Relaxed surfaces of Pt2InGa (Pmmn)

Miller indices refer to the conventional cell with roughly a = 3.9 Å, b = 5.5 Å, c = 6.9 Å. A slab's termination, or an adsorbate's site, needn't be the most stable one. Unless it was free, the lattice is the bulk crystal's, which may come from another functional.

A (001) slab (4 Ga, 4 In and 8 Pt atoms), relaxed in r2SCAN:
16
Lattice="3.9539 0 0 0 5.5669 0 0 0 26.6566" pbc="T T F"
In 0.988 1.392 7.464
Pt 2.965 2.811 8.551
Pt 2.965 5.54 8.551
Ga 0.988 4.175 9.294
Ga 2.965 1.392 10.634
Pt 0.988 0.006 11.461
Pt 0.988 2.778 11.461
In 2.965 4.175 12.798
In 0.988 1.392 13.859
Pt 2.965 2.789 15.195
Pt 2.965 5.561 15.195
Ga 0.988 4.175 16.022
Ga 2.965 1.392 17.363
Pt 0.988 0.027 18.106
Pt 0.988 2.756 18.106
In 2.965 4.175 19.192

A (001) slab with H added as an adsorbate (8 Ga, 1 H, 8 In and 16 Pt atoms), relaxed in r2SCAN with the first 16 atoms held:
33
Lattice="3.9539 5.5669 0 -3.9539 5.5669 0 0 0 26.6566" pbc="T T F"
In 0.988 1.392 6.214
In 0.988 6.959 6.214
Pt -0.988 2.811 7.301
Pt -0.988 5.54 7.301
Pt 2.965 5.54 7.301
Pt -0.988 8.377 7.301
Ga -2.965 4.175 8.044
Ga 0.988 4.175 8.044
Ga -0.988 1.392 9.384
Ga -0.988 6.959 9.384
Pt 0.988 2.778 10.211
Pt -2.965 5.573 10.211
Pt 0.988 5.573 10.211
Pt 0.988 8.344 10.211
In -0.988 4.175 11.548
In 2.965 4.175 11.548
In -2.958 6.959 12.602
In 0.988 6.959 12.6
Pt -0.988 2.79 13.947
Pt 2.966 5.56 13.947
Pt -0.986 5.558 13.965
Pt -0.986 8.359 13.965
Ga 0.991 4.194 14.823
Ga 0.991 9.723 14.823
Ga -1.25 6.959 16.076
Ga 2.733 6.959 16.069
Pt 0.746 2.769 16.877
Pt -3.208 5.581 16.877
Pt 0.751 5.591 17.001
Pt 0.751 8.326 17.001
In -1.23 4.184 18.062
In 2.724 4.167 18.062
H 0.741 6.959 18.102

A (001) slab with H added as an adsorbate (8 Ga, 1 H, 8 In and 16 Pt atoms), relaxed in r2SCAN with the first 16 atoms held:
33
Lattice="3.9539 5.5669 0 -3.9539 5.5669 0 0 0 26.6566" pbc="T T F"
In 0.988 1.392 6.214
In 0.988 6.959 6.214
Pt -0.988 2.811 7.301
Pt -0.988 5.54 7.301
Pt 2.965 5.54 7.301
Pt -0.988 8.377 7.301
Ga -2.965 4.175 8.044
Ga 0.988 4.175 8.044
Ga -0.988 1.392 9.384
Ga -0.988 6.959 9.384
Pt 0.988 2.778 10.211
Pt -2.965 5.573 10.211
Pt 0.988 5.573 10.211
Pt 0.988 8.344 10.211
In -0.988 4.175 11.548
In 2.965 4.175 11.548
In 0.989 1.393 12.605
In 0.988 6.96 12.605
Pt -0.988 2.794 13.931
Pt -0.988 5.558 13.931
Pt 2.965 5.579 13.961
Pt -0.988 8.34 13.961
Ga 0.999 4.176 14.719
Ga 0.977 9.743 14.719
Ga -0.988 1.521 16.139
Ga -0.988 6.831 16.139
Pt 1.117 2.783 16.802
Pt -3.095 5.569 16.801
Pt 1.118 5.569 16.801
Pt 0.86 8.35 16.802
In -0.988 4.177 17.733
In 2.965 4.176 18.29
H -0.988 9.741 20.021

A (001) slab with S added as an adsorbate (8 Ga, 8 In, 16 Pt and 1 S atoms), relaxed in r2SCAN with the first 16 atoms held:
33
Lattice="3.9539 5.5669 0 -3.9539 5.5669 0 0 0 26.6566" pbc="T T F"
In 0.988 1.392 6.214
In 0.988 6.959 6.214
Pt -0.988 2.811 7.301
Pt -0.988 5.54 7.301
Pt 2.965 5.54 7.301
Pt -0.988 8.377 7.301
Ga -2.965 4.175 8.044
Ga 0.988 4.175 8.044
Ga -0.988 1.392 9.384
Ga -0.988 6.959 9.384
Pt 0.988 2.778 10.211
Pt -2.965 5.573 10.211
Pt 0.988 5.573 10.211
Pt 0.988 8.344 10.211
In -0.988 4.175 11.548
In 2.965 4.175 11.548
In 0.96 1.407 12.592
In 0.928 6.986 12.604
Pt -1.041 2.796 13.933
Pt -1.035 5.577 13.939
Pt 2.948 5.592 13.926
Pt -1.01 8.36 13.994
Ga 0.945 4.192 14.653
Ga 0.955 9.771 14.816
Ga -0.575 1.471 16.085
Ga -0.598 6.928 16.108
Pt 1.44 2.817 16.682
Pt 1.413 5.628 16.654
Pt -2.623 5.596 16.901
Pt 1.333 8.377 16.891
In -0.544 4.257 18.002
In -0.659 9.837 18.124
S 1.348 3.039 19.223

A (001) slab with S added as an adsorbate (8 Ga, 8 In, 16 Pt and 1 S atoms), relaxed in r2SCAN with the first 16 atoms held:
33
Lattice="3.9539 5.5669 0 -3.9539 5.5669 0 0 0 26.6566" pbc="T T F"
In 0.988 1.392 6.214
In 0.988 6.959 6.214
Pt -0.988 2.811 7.301
Pt -0.988 5.54 7.301
Pt 2.965 5.54 7.301
Pt -0.988 8.377 7.301
Ga -2.965 4.175 8.044
Ga 0.988 4.175 8.044
Ga -0.988 1.392 9.384
Ga -0.988 6.959 9.384
Pt 0.988 2.778 10.211
Pt -2.965 5.573 10.211
Pt 0.988 5.573 10.211
Pt 0.988 8.344 10.211
In -0.988 4.175 11.548
In 2.965 4.175 11.548
In -2.965 6.929 12.603
In 0.988 6.95 12.598
Pt -0.989 2.766 13.932
Pt -0.987 8.333 13.932
Pt -1.009 5.555 13.955
Pt 2.985 5.555 13.955
Ga 0.988 4.175 14.653
Ga 0.988 9.701 14.837
Ga -0.973 6.927 16.134
Ga 2.95 6.927 16.134
Pt 0.988 2.714 16.671
Pt 0.988 5.532 16.73
Pt -2.965 5.536 16.929
Pt 0.988 8.312 16.954
In -0.921 4.075 18.089
In -1.056 9.642 18.089
S 0.988 5.246 19.305

A (001) slab with S added as an adsorbate (8 Ga, 8 In, 16 Pt and 1 S atoms), relaxed in r2SCAN with the first 16 atoms held:
33
Lattice="3.9539 5.5669 0 -3.9539 5.5669 0 0 0 26.6566" pbc="T T F"
In 0.988 1.392 6.214
In 0.988 6.959 6.214
Pt -0.988 2.811 7.301
Pt -0.988 5.54 7.301
Pt 2.965 5.54 7.301
Pt -0.988 8.377 7.301
Ga -2.965 4.175 8.044
Ga 0.988 4.175 8.044
Ga -0.988 1.392 9.384
Ga -0.988 6.959 9.384
Pt 0.988 2.778 10.211
Pt -2.965 5.573 10.211
Pt 0.988 5.573 10.211
Pt 0.988 8.344 10.211
In -0.988 4.175 11.548
In 2.965 4.175 11.548
In 0.988 1.399 12.598
In 0.988 6.951 12.598
Pt -1.029 2.77 13.944
Pt -1.029 5.58 13.944
Pt 3.006 5.58 13.944
Pt -0.948 8.337 13.944
Ga 0.988 4.175 14.452
Ga -2.965 4.175 14.854
Ga -0.988 1.392 16.204
Ga -0.988 6.959 16.204
Pt 0.988 2.788 16.502
Pt 0.988 5.562 16.502
Pt -2.965 5.55 16.961
Pt 0.988 8.367 16.961
In -0.798 4.175 18.106
In 2.775 4.175 18.106
S 0.988 4.175 19.832

A (001) slab (8 Ga, 8 In and 16 Pt atoms), relaxed in r2SCAN with the first 16 atoms held:
32
Lattice="3.9539 5.5669 0 -3.9539 5.5669 0 0 0 26.6566" pbc="T T F"
In 0.988 1.392 6.214
In 0.988 6.959 6.214
Pt -0.988 2.811 7.301
Pt -0.988 5.54 7.301
Pt 2.965 5.54 7.301
Pt -0.988 8.377 7.301
Ga -2.965 4.175 8.044
Ga 0.988 4.175 8.044
Ga -0.988 1.392 9.384
Ga -0.988 6.959 9.384
Pt 0.988 2.778 10.211
Pt -2.965 5.573 10.211
Pt 0.988 5.573 10.211
Pt 0.988 8.344 10.211
In -0.988 4.175 11.548
In 2.965 4.175 11.548
In -2.964 6.959 12.607
In 0.99 6.959 12.607
Pt -0.987 2.792 13.944
Pt -0.987 5.559 13.944
Pt 2.967 5.56 13.945
Pt -0.987 8.359 13.946
Ga -2.964 4.176 14.793
Ga 0.99 4.176 14.794
Ga -0.983 1.396 16.108
Ga -0.983 6.955 16.108
Pt 0.997 2.757 16.875
Pt -2.964 5.594 16.874
Pt 0.998 5.594 16.876
Pt 0.991 8.324 16.875
In -0.983 4.176 17.962
In -0.983 9.742 17.978
